Relaxed structures from a DFT study of the aqueous cleavage of the Si-O bond of Si(CH3)(OH)2-OSiH3 (a cluster model of a low-k organosilicate) by HCl; 3 further explicit waters, its parts already together

They can include metastable forms and fragments. Learned potentials proposed many of the starting structures.

The reactants' complex (1 C, 1 Cl, 15 H, 6 O and 2 Si atoms, singlet), relaxed in B3LYP-D4 in a continuum of water:
25
pbc="F F F"
C -2.848 0.648 -1.667
Si -1.272 0.28 -0.794
O -0.884 -1.341 -0.945
O -1.418 0.555 0.808
O -0.026 1.13 -1.418
Si 1.012 2.405 -1.391
Cl 1.131 1.095 2.459
O 2.795 -0.736 0.568
O 0.897 -2.443 0.605
O 0.198 -1.854 2.994
H -2.775 0.367 -2.73
H -3.684 0.088 -1.219
H -3.078 1.724 -1.611
H -0.853 -1.728 -1.835
H 0.443 -0.896 2.973
H 0.58 3.405 -0.386
H 2.375 1.922 -1.067
H 1.02 3.029 -2.736
H -0.606 0.734 1.346
H 2.944 -0.312 -0.293
H 2.362 -0.045 1.129
H 1.705 -1.805 0.514
H 0.186 -2.069 -0.011
H 0.559 -2.286 1.567
H -0.762 -1.868 3.139

The products' complex (1 C, 1 Cl, 15 H, 6 O and 2 Si atoms, singlet), relaxed in B3LYP-D4 in a continuum of water:
25
pbc="F F F"
C 1.159 -2.658 1.974
Si 0.086 -1.667 0.865
O -0.798 -0.592 1.714
O 0.981 -0.936 -0.304
O -0.696 0.392 -1.919
Si -1.708 -0.284 -3.049
Cl -1.26 -2.942 -0.139
O -1.488 1.611 0.306
O 0.626 3.132 0.911
O 2.559 1.232 0.526
H 0.56 -3.143 2.76
H 1.69 -3.437 1.406
H 1.903 -2.003 2.455
H -1.147 0.214 1.249
H 0.462 -0.461 -1.009
H -0.981 -1.431 -3.636
H -2.971 -0.737 -2.418
H -2.028 0.699 -4.114
H -1.085 0.936 -1.178
H -2.332 2.074 0.413
H -0.767 2.263 0.533
H 0.799 3.845 0.277
H 1.362 2.481 0.777
H 2.069 0.426 0.25
H 3.004 0.984 1.351

An intermediate (1 C, 1 Cl, 15 H, 6 O and 2 Si atoms, singlet), relaxed in B3LYP-D4 in a continuum of water:
25
pbc="F F F"
C -0.373 1.001 1.482
Si -0.61 -0.768 0.962
O -1.238 -1.081 -0.556
O -0.097 -2.034 1.906
O 1.18 -0.886 0.21
Si 2.394 -1.995 0.597
Cl -2.739 -0.885 1.849
O 1.693 0.905 -1.479
O -0.397 2.557 -1.779
O -2.647 0.996 -1.711
H -1.226 1.609 1.148
H 0.554 1.439 1.088
H -0.342 1.049 2.582
H -0.577 -1.269 -1.24
H -0.762 -2.413 2.499
H 1.941 -3.37 0.306
H 3.52 -1.634 -0.295
H 2.8 -1.844 2.008
H 0.907 1.513 -1.6
H -2.254 0.209 -1.267
H 1.87 0.527 -2.355
H -1.244 2.046 -1.728
H -0.423 3.164 -1.024
H 1.405 -0.148 -0.499
H -3.335 1.31 -1.105

A reactant or product on its own (1 C, 1 Cl, 5 H, 2 O and 1 Si atoms, singlet), relaxed in B3LYP-D4 in a continuum of water:
10
pbc="F F F"
C 0.052 -0.975 0.992
Si -0.083 0.225 -0.391
O 1.065 -0.105 -1.507
O 0.097 1.8 0.03
Cl -1.974 0.036 -1.282
H -0.72 -0.772 1.75
H 1.043 -0.889 1.466
H -0.078 -2.005 0.626
H 1.154 0.459 -2.292
H -0.556 2.225 0.608
